Relaxed structures: P63/mmc NiAs(10-10) on R32 Ni3S2(21-31)

6 cells of NiAs(10-10) on 3 of Ni3S2(21-31), with [0001] along [01-1-4]; the film is strained by +1.8% and −0.7% in the plane and −0.4% along its normal. The learned potential PET-MAD placed the film on the substrate, for up to three pairs of terminations. DFT then relaxed up to 6 Å on each side of the interface, with the rest of the substrate held and the rest of the film rigid, and the same atoms of each slab alone.

The interface (48 As, 111 Ni and 42 S atoms), relaxed in r2SCAN+rVV10:
201
Lattice="4.1383 9.0261 0 -7.9257 9.0261 0 0 0 38.4" pbc="T T F"
S -2.94 7.566 6.995
S 1.081 7.567 6.995
S -2.823 16.593 6.995
Ni -4.96 7.123 7.834
Ni -0.938 7.124 7.834
Ni 3.083 7.124 7.834
Ni -2.941 5.582 7.879
Ni 1.081 5.582 7.879
Ni -2.824 14.608 7.879
Ni 0.144 3.194 8.479
S -0.968 4.946 8.453
Ni -3.76 12.22 8.479
Ni 0.261 12.22 8.479
S -4.873 13.972 8.453
S -0.851 13.972 8.453
Ni -4.901 9.757 8.837
Ni -0.879 9.757 8.837
Ni 3.142 9.757 8.837
Ni -6.942 8.291 9.099
Ni -2.92 8.291 9.099
Ni 1.101 8.291 9.099
S -6.884 10.517 9.207
S -2.862 10.517 9.207
S 1.159 10.517 9.207
Ni -3.987 6.251 10.063
Ni 0.034 6.251 10.063
Ni -3.87 15.277 10.063
S -5.082 8.019 10.224
S -1.061 8.019 10.224
S 2.96 8.019 10.224
Ni -0.92 4.116 10.609
Ni -4.825 13.142 10.609
Ni -0.803 13.142 10.609
Ni 1.114 2.726 11.046
Ni -2.79 11.752 11.046
Ni 1.231 11.752 11.046
Ni 0.075 0.536 11.103
Ni -3.829 9.562 11.103
Ni 0.192 9.562 11.103
S -2.838 4.923 11.234
S 1.184 4.923 11.234
S -2.721 13.949 11.234
S -0.921 2.307 11.991
S -4.825 11.333 11.991
S -0.804 11.333 11.991
Ni -4.921 7.718 12.426
Ni -0.899 7.718 12.426
Ni 3.122 7.718 12.426
Ni 0.078 4.105 12.92
Ni -2.888 6.333 12.883
Ni 1.133 6.333 12.883
S -6.915 8.59 12.898
S -2.894 8.59 12.898
S 1.128 8.59 12.898
Ni -3.826 13.131 12.92
Ni 0.195 13.131 12.92
Ni -2.771 15.359 12.883
S -4.93 5.914 13.775
S -0.896 5.944 13.846
S -4.798 14.944 13.758
Ni -0.982 2.311 14.181
Ni -4.874 11.315 14.215
Ni -0.855 11.314 14.254
S 1.057 3.179 14.674
Ni -3.945 7.704 14.701
Ni 0.16 7.734 14.708
Ni -6.868 9.949 14.658
Ni -2.832 9.911 14.696
Ni 1.171 9.95 14.693
S -2.861 12.168 14.705
S 1.152 12.177 14.732
Ni -3.784 16.752 14.71
S 3.162 9.568 15.511
S -4.866 9.536 15.593
S -0.819 9.525 15.632
Ni -4.791 14.893 15.944
Ni -4.988 5.846 15.99
Ni -0.921 6.089 16.124
Ni 0.008 2.285 16.436
S -3.064 6.738 16.445
S 1.244 6.811 16.393
Ni -2.917 4.5 16.509
Ni 1.088 4.585 16.476
Ni -3.879 11.292 16.522
Ni -2.824 13.515 16.478
S -2.801 15.8 16.451
Ni 0.189 11.238 16.647
S -0.894 4.116 17.296
S -0.829 13.073 17.301
S -4.849 13.167 17.357
Ni -0.941 9.392 18.045
Ni -4.889 9.585 18.098
S -6.93 10.331 18.054
S -0.895 7.139 18.154
Ni -6.913 8.152 18.223
S -2.874 10.378 18.232
Ni -3.852 14.928 18.225
Ni -4.035 5.655 18.399
Ni -2.919 7.956 18.432
Ni 1.158 8.061 18.502
S 0.951 10.342 18.697
Ni 3.146 9.915 18.833
Ni -0.852 5.143 19.247
S -4.962 7.476 19.192
S 3.248 7.724 19.156
As -0.668 2.862 20.225
As 0.881 6.524 20.305
As 0.057 13.332 20.316
As -5.3 10.271 20.441
As -3.433 14.266 20.401
As -2.03 8.636 20.503
Ni 1.161 11.135 20.907
Ni 0.314 0.762 21.349
Ni -4.31 8.216 21.306
Ni 0.215 8.742 21.308
Ni -1.964 12.636 21.346
Ni -4.323 16.37 21.34
Ni -2.028 4.378 21.427
Ni -6.538 11.972 21.435
Ni -1.417 15.037 21.425
Ni -1.126 6.656 21.467
Ni -3.164 10.425 21.531
Ni -5.539 14.192 21.483
As 2.313 9.238 22.217
As -0.909 10.722 22.216
As -3.285 6.236 22.286
As -6.462 7.966 22.329
As -4.299 12.332 22.266
As 0.165 4.77 22.395
As -2.542 3.108 23.284
As -0.426 7.762 23.404
As -3.788 9.219 23.421
As -7.084 10.837 23.406
As -1.695 13.782 23.405
As -4.965 15.432 23.39
Ni -1.578 9.644 24.338
Ni 2.83 10.378 24.323
Ni -0.384 3.655 24.425
Ni -3.647 5.122 24.387
Ni 0.76 5.892 24.424
Ni -2.625 7.386 24.433
Ni 1.723 8.182 24.389
Ni -5.973 8.943 24.43
Ni -4.878 11.163 24.395
Ni -0.526 11.889 24.362
Ni -3.884 13.45 24.376
Ni -2.802 15.689 24.407
As -1.464 5.522 25.402
As -4.796 7.026 25.402
As 0.605 10.035 25.402
As -2.727 11.539 25.402
As -6.058 13.043 25.402
As -3.989 17.557 25.402
As -0.832 2.514 26.46
As 1.237 7.027 26.46
As -2.095 8.531 26.46
As -5.427 10.036 26.46
As -0.026 13.044 26.46
As -3.357 14.549 26.46
Ni -1.986 4.389 27.468
Ni -0.943 6.655 27.469
Ni -4.275 8.16 27.469
Ni 0.084 8.902 27.468
Ni -7.606 9.664 27.469
Ni -3.248 10.406 27.468
Ni 1.126 11.168 27.469
Ni -6.58 11.911 27.468
Ni -2.205 12.673 27.469
Ni -5.537 14.177 27.469
Ni -1.179 14.919 27.468
Ni -4.511 16.424 27.468
As 0.202 4.77 28.418
As -3.13 6.274 28.418
As -6.461 7.779 28.418
As 2.271 9.283 28.418
As -1.06 10.787 28.418
As -4.392 12.292 28.418
As -2.499 3.266 29.641
As -0.43 7.779 29.641
As -3.762 9.284 29.641
As -7.093 10.788 29.641
As -1.693 13.797 29.641
As -5.024 15.301 29.641
Ni -0.306 3.675 30.41
Ni -3.638 5.18 30.41
Ni 0.707 5.862 30.412
Ni -2.624 7.366 30.412
Ni 1.763 8.189 30.41
Ni -5.956 8.871 30.412
Ni -1.569 9.693 30.41
Ni 2.777 10.375 30.412
Ni -4.9 11.197 30.41
Ni -0.555 11.879 30.412
Ni -3.887 13.384 30.412
Ni -2.831 15.71 30.41
As -1.464 5.52 31.442
As -4.796 7.024 31.442
As 0.605 10.033 31.442
As -2.727 11.537 31.442
As -6.059 13.042 31.442
As -3.989 17.555 31.442

The strained slab of P63/mmc NiAs(10-10) alone (48 As and 48 Ni atoms), relaxed in r2SCAN+rVV10:
96
Lattice="4.1383 9.0261 0 -7.9257 9.0261 0 0 0 25.6" pbc="T T F"
As -0.815 2.567 7.271
As 1.255 7.081 7.271
As -2.082 8.575 7.271
As -5.408 10.09 7.27
As -0.012 13.089 7.271
As -3.338 14.605 7.271
Ni -1.978 4.417 8.309
Ni -0.914 6.731 8.308
Ni -4.255 8.239 8.31
Ni 0.089 8.931 8.309
Ni -7.582 9.739 8.308
Ni -3.234 10.431 8.308
Ni 1.154 11.245 8.309
Ni -6.571 11.936 8.309
Ni -2.186 12.752 8.31
Ni -5.512 14.252 8.308
Ni -1.164 14.944 8.308
Ni -4.503 16.449 8.309
As 0.218 4.82 9.079
As -3.11 6.331 9.079
As -6.447 7.826 9.079
As 2.286 9.333 9.079
As -1.042 10.844 9.08
As -4.377 12.339 9.079
As -2.48 3.318 10.314
As -0.411 7.831 10.314
As -3.742 9.337 10.314
As -7.077 10.835 10.314
As -1.673 13.85 10.314
As -5.007 15.349 10.314
Ni -0.297 3.7 11.274
Ni -3.63 5.206 11.274
Ni 0.737 5.941 11.275
Ni -2.594 7.446 11.274
Ni 1.771 8.214 11.273
Ni -5.924 8.949 11.274
Ni -1.561 9.719 11.274
Ni 2.805 10.454 11.275
Ni -4.895 11.224 11.274
Ni -0.525 11.96 11.274
Ni -3.854 13.462 11.273
Ni -2.825 15.737 11.274
As -1.446 5.573 12.268
As -4.778 7.078 12.268
As 0.623 10.086 12.268
As -2.709 11.591 12.268
As -6.041 13.095 12.268
As -3.971 17.608 12.268
As -0.815 2.565 13.326
As 1.254 7.078 13.326
As -2.077 8.583 13.326
As -5.409 10.087 13.326
As -0.008 13.096 13.326
As -3.34 14.6 13.326
Ni -1.968 4.44 14.334
Ni -0.925 6.707 14.335
Ni -4.257 8.211 14.335
Ni 0.101 8.953 14.334
Ni -7.588 9.716 14.335
Ni -3.23 10.458 14.334
Ni 1.144 11.22 14.335
Ni -6.562 11.962 14.334
Ni -2.188 12.724 14.335
Ni -5.519 14.229 14.335
Ni -1.161 14.971 14.334
Ni -4.493 16.475 14.334
As 0.22 4.822 15.284
As -3.112 6.326 15.284
As -6.443 7.83 15.284
As 2.289 9.335 15.284
As -1.043 10.839 15.284
As -4.374 12.343 15.284
As -2.481 3.318 16.507
As -0.412 7.831 16.507
As -3.744 9.335 16.507
As -7.076 10.839 16.507
As -1.675 13.848 16.507
As -5.006 15.352 16.507
Ni -0.288 3.727 17.276
Ni -3.62 5.231 17.276
Ni 0.725 5.913 17.278
Ni -2.606 7.418 17.278
Ni 1.781 8.24 17.276
Ni -5.938 8.922 17.278
Ni -1.551 9.744 17.276
Ni 2.794 10.427 17.278
Ni -4.882 11.249 17.276
Ni -0.537 11.931 17.278
Ni -3.869 13.435 17.278
Ni -2.813 15.762 17.276
As -1.447 5.572 18.308
As -4.778 7.076 18.308
As 0.623 10.085 18.308
As -2.709 11.589 18.308
As -6.041 13.093 18.308
As -3.972 17.606 18.308
